Relaxed crystal structures

Pd4PbBi2P (Imm2), relaxed in r2SCAN:
{"group": "Imm2", "cell": {"a": 3.958, "b": 12.681, "c": 6.549}, "sites": [["Pd", "4d", 0, 0.1086, 0], ["Pd", "4d", 0, 0.374, 0.1574], ["Pb", "2a", 0, 0, 0.4362], ["Bi", "4d", 0, 0.2852, 0.7469], ["P", "2b", 0, 0.5, 0.4157]]}

PdP2 (C2/c), relaxed in r2SCAN:
{"group": "C2/c", "cell": {"a": 6.895, "b": 5.864, "c": 5.887, "beta": 121.67}, "sites": [["Pd", "4c", 0.25, 0.25, 0], ["P", "8f", 0.1862, 0.1241, 0.334]]}

Pd2P (P-62m), relaxed in r2SCAN:
{"group": "P-62m", "cell": {"a": 6.42, "c": 3.623}, "sites": [["Pd", "3f", 0.2675, 0, 0], ["Pd", "3g", 0.6095, 0, 0.5], ["P", "2c", "1/3", "2/3", 0], ["P", "1b", 0, 0, 0.5]]}

Pd8P (Cmmm), relaxed in r2SCAN:
{"group": "Cmmm", "cell": {"a": 3.884, "b": 17.782, "c": 3.897}, "sites": [["P", "2a", 0, 0, 0], ["Pd", "4i", 0, 0.4215, 0], ["Pd", "4j", 0, 0.0785, 0.5], ["Pd", "4i", 0, 0.1931, 0], ["Pd", "4j", 0, 0.305, 0.5]]}

Pd6P (P4/mmm), relaxed in r2SCAN:
{"group": "P4/mmm", "cell": {"a": 3.896, "c": 6.902}, "sites": [["Pd", "1a", 0, 0, 0], ["Pd", "1c", 0.5, 0.5, 0], ["Pd", "4i", 0, 0.5, 0.2979], ["P", "1b", 0, 0, 0.5]]}

Pd9P (P-62m), relaxed in r2SCAN:
{"group": "P-62m", "cell": {"a": 4.842, "c": 7.605}, "sites": [["P", "1a", 0, 0, 0], ["Pd", "6i", 0.3423, 0, 0.1958], ["Pd", "3g", 0.6668, 0, 0.5]]}

Pd9P (Cm), relaxed in r2SCAN:
{"group": "Cm", "cell": {"a": 4.852, "b": 8.393, "c": 7.756, "beta": 102.37}, "sites": [["P", "2a", 0, 0, 0], ["Pd", "2a", 0.4064, 0, 0.1979], ["Pd", "4b", 0.8914, 0.1706, 0.1952], ["Pd", "2a", 0.2831, 0, 0.8081], ["Pd", "4b", 0.7677, 0.1711, 0.8016], ["Pd", "2a", 0.835, 0, 0.4998], ["Pd", "4b", 0.3332, 0.1666, 0.5]]}

Pd4P (Cmmm), relaxed in r2SCAN:
{"group": "Cmmm", "cell": {"a": 3.97, "b": 9.804, "c": 3.861}, "sites": [["P", "2a", 0, 0, 0], ["Pd", "4i", 0, 0.358, 0], ["Pd", "4j", 0, 0.1417, 0.5]]}

Pd8P (I4/mmm), relaxed in r2SCAN:
{"group": "I4/mmm", "cell": {"a": 8.087, "c": 4.027}, "sites": [["P", "2a", 0, 0, 0], ["Pd", "8h", 0.3356, 0.3356, 0], ["Pd", "8i", 0.3255, 0, 0]]}

Pd6P (I4/mmm), relaxed in r2SCAN:
{"group": "I4/mmm", "cell": {"a": 3.898, "c": 13.773}, "sites": [["P", "2a", 0, 0, 0], ["Pd", "8g", 0, 0.5, 0.1013], ["Pd", "4e", 0, 0, 0.2492]]}

Pd8P (Pnma), relaxed in r2SCAN:
{"group": "Pbnm", "cell": {"a": 5.71, "b": 9.331, "c": 10.188}, "sites": [["P", "4c", 0.6231, 0.628, 0.25], ["Pd", "4c", 0.8832, 0.8066, 0.25], ["Pd", "4c", 0.3618, 0.8044, 0.25], ["Pd", "8d", 0.8886, 0.5246, 0.1151], ["Pd", "8d", 0.3687, 0.5228, 0.1114], ["Pd", "8d", 0.6276, 0.7502, 0.0047]]}

Pd8P (P4/nmm), relaxed in r2SCAN:
{"group": "P4/nmm", "origin": 1, "cell": {"a": 3.895, "c": 17.745}, "sites": [["P", "2c", 0, 0.5, 0.1946], ["Pd", "2c", 0, 0.5, 0.0008], ["Pd", "4f", 0, 0, 0.1156], ["Pd", "4f", 0, 0, 0.2728], ["Pd", "2c", 0, 0.5, 0.3882], ["Pd", "2c", 0, 0.5, 0.6108], ["Pd", "2b", 0, 0, 0.5]]}
